Relaxed crystal structures

CaF2 (Pnma), relaxed in rev-vdW-DF2:
{"group": "Pnma", "cell": {"a": 5.943, "b": 3.577, "c": 6.994}, "sites": [["Ca", "4c", 0.2497, 0.25, 0.1098], ["F", "4c", 0.3574, 0.25, 0.4251], ["F", "4c", 0.48, 0.25, 0.8361]]}

RbLiO (Pnma), relaxed in rev-vdW-DF2:
{"group": "Pnma", "cell": {"a": 6.524, "b": 3.506, "c": 8.902}, "sites": [["Rb", "4c", 0.0012, 0.25, 0.1787], ["Li", "4c", 0.3966, 0.25, 0.0017], ["O", "4c", 0.1884, 0.25, 0.5484]]}

HgCl2 (Pnma), relaxed in rev-vdW-DF2:
{"group": "Pnma", "cell": {"a": 12.663, "b": 6.028, "c": 4.314}, "sites": [["Hg", "4c", 0.127, 0.25, 0.0371], ["Cl", "4c", 0.2714, 0.25, 0.3669], ["Cl", "4c", 0.4839, 0.25, 0.797]]}

HoSeF (Pnma), relaxed in rev-vdW-DF2:
{"group": "Pnma", "cell": {"a": 9.879, "b": 4.077, "c": 6.283}, "sites": [["Ho", "4c", 0.0778, 0.25, 0.2346], ["Se", "4c", 0.3331, 0.25, 0.0344], ["F", "4c", 0.4686, 0.25, 0.5934]]}

ErAsTe (Pnma), relaxed in rev-vdW-DF2:
{"group": "Pnma", "cell": {"a": 7.441, "b": 4.027, "c": 9.783}, "sites": [["Er", "4c", 0.2335, 0.25, 0.1587], ["As", "4c", 0.0998, 0.25, 0.46], ["Te", "4c", 0.0835, 0.25, 0.852]]}

Na2S (Pnma), relaxed in rev-vdW-DF2:
{"group": "Pnma", "cell": {"a": 7.108, "b": 4.293, "c": 8.349}, "sites": [["Na", "4c", 0.0237, 0.25, 0.1685], ["Na", "4c", 0.1453, 0.25, 0.572], ["S", "4c", 0.2533, 0.25, 0.8862]]}

LaAsTe (Pnma), relaxed in rev-vdW-DF2:
{"group": "Pnma", "cell": {"a": 7.855, "b": 4.186, "c": 10.329}, "sites": [["La", "4c", 0.2236, 0.25, 0.1556], ["As", "4c", 0.0905, 0.25, 0.4611], ["Te", "4c", 0.0927, 0.25, 0.8494]]}

Rb2S (Pnma), relaxed in rev-vdW-DF2:
{"group": "Pnma", "cell": {"a": 8.205, "b": 5.075, "c": 9.912}, "sites": [["Rb", "4c", 0.0241, 0.25, 0.1738], ["Rb", "4c", 0.1482, 0.25, 0.5745], ["S", "4c", 0.248, 0.25, 0.8893]]}
